Relaxed crystal structures

LiSb2S4 (Fd-3m), relaxed in r2SCAN+rVV10:
{"group": "Fd-3m", "origin": 2, "cell": {"a": 10.907}, "sites": [["Li", "8a", 0.125, 0.125, 0.125], ["Sb", "16d", 0.5, 0.5, 0.5], ["S", "32e", 0.2536, 0.2536, 0.2536]]}

Sb2O3F3 (R32), relaxed in r2SCAN+rVV10:
{"group": "R32", "cell": {"a": 5.258, "c": 13.999}, "sites": [["Sb", "6c", 0, 0, 0.2656], ["O", "9d", 0.6355, 0, 0], ["F", "9e", 0.3989, 0, 0.5]]}

Sb3O5F4 (C2/c), relaxed in r2SCAN+rVV10:
{"group": "C2/c", "cell": {"a": 9.05, "b": 5.088, "c": 13.854, "beta": 91.31}, "sites": [["Sb", "4a", 0, 0, 0], ["Sb", "8f", 0.6412, 0.016, 0.1594], ["O", "4e", 0, 0.6408, 0.25], ["O", "8f", 0.1462, 0.8306, 0.083], ["O", "8f", 0.0092, 0.3088, 0.0811], ["F", "8f", 0.6968, 0.696, 0.2512], ["F", "8f", 0.8294, 0.871, 0.0829]]}

SbOF2 (C2/c), relaxed in r2SCAN+rVV10:
{"group": "I2/a", "cell": {"a": 7.707, "b": 5.717, "c": 5.893, "beta": 93.32}, "sites": [["Sb", "4a", 0, 0, 0], ["O", "4e", 0.25, 0.937, 0], ["F", "8f", 0.0404, 0.1845, 0.3148]]}

KSb2O4 (Fd-3m), relaxed in r2SCAN+rVV10:
{"group": "Fd-3m", "origin": 2, "cell": {"a": 9.864}, "sites": [["K", "8a", 0.125, 0.125, 0.125], ["Sb", "16d", 0.5, 0.5, 0.5], ["O", "32e", 0.2729, 0.2729, 0.2729]]}

Sb2O3F3 (R32), relaxed in r2SCAN+rVV10:
{"group": "R32", "cell": {"a": 5.277, "c": 14.975}, "sites": [["Sb", "6c", 0, 0, 0.393], ["O", "9d", 0.6506, 0, 0], ["F", "9e", 0.2693, 0, 0.5]]}

Sb2O3Cl3 (R32), relaxed in r2SCAN+rVV10:
{"group": "R32", "cell": {"a": 5.663, "c": 16.232}, "sites": [["Sb", "6c", 0, 0, 0.3882], ["O", "9d", 0.6051, 0, 0], ["Cl", "9e", 0.332, 0, 0.5]]}

Sb2O3F3 (Amm2), relaxed in r2SCAN+rVV10:
{"group": "Amm2", "cell": {"a": 4.173, "b": 11.367, "c": 5.934}, "sites": [["Sb", "4d", 0, 0.1428, 0], ["O", "2a", 0, 0, 0.1857], ["O", "4d", 0, 0.2566, 0.2386], ["F", "2a", 0, 0, 0.7648], ["F", "4e", 0.5, 0.1351, 0.9804]]}

LiSb2Se4 (Fd-3m), relaxed in r2SCAN+rVV10:
{"group": "Fd-3m", "origin": 2, "cell": {"a": 11.388}, "sites": [["Li", "8a", 0.125, 0.125, 0.125], ["Sb", "16d", 0.5, 0.5, 0.5], ["Se", "32e", 0.2527, 0.2527, 0.2527]]}

LiSb4Se4S4 (F-43m), relaxed in r2SCAN+rVV10:
{"group": "F-43m", "cell": {"a": 10.809}, "sites": [["Li", "4a", 0, 0, 0], ["Sb", "16e", 0.623, 0.623, 0.623], ["S", "16e", 0.8691, 0.8691, 0.8691], ["Se", "16e", 0.364, 0.364, 0.364]]}
